Relaxed structures: AuZn3 with Ni on 1 of 8 Au sites and Sn on 7 of 24 Zn sites

The cell and atoms relaxed within their starting symmetry. The learned potential PET-MAD chose the sites of any additives.

The crystal (Au7NiSn7Zn17), relaxed in r2SCAN:
32
Lattice="7.9056 0.3507 0.0544 0.4094 9.6896 -0.5893 0.0597 -0.504 7.8594" pbc="T T T"
Au 4.374 7.57 -0.335
Au 8.294 9.522 -0.16
Sn 1.32 2.933 -0.07
Au 3.823 1.498 0.449
Zn 5.999 9.151 1.099
Zn 2.646 9.348 1.098
Sn 6.597 2.145 1.234
Sn 5.861 5.059 1.161
Zn 3.165 5.697 1.199
Au 0.59 5.601 1.483
Zn 0.473 8.254 2.285
Zn 4.348 7.63 2.383
Sn 2.679 3.385 2.697
Zn 4.004 0.957 3.068
Ni 4.424 5.266 3.416
Zn 6.681 6.43 3.484
Zn 2.123 6.501 3.515
Au 6.176 9.049 3.742
Au 2.503 9.224 3.752
Sn 5.827 2.906 4.135
Sn 0.899 2.097 4.761
Zn 4.31 7.311 4.92
Zn 0.436 8.303 5.055
Au 0.445 5.513 5.294
Zn 4.009 0.97 5.639
Sn 3.04 4.568 5.623
Zn 5.825 5.243 5.688
Zn 6.007 8.993 6.349
Zn 2.735 8.985 6.354
Zn 4.989 2.987 6.953
Zn 1.849 6.486 7.362
Zn 7.088 6.637 7.484
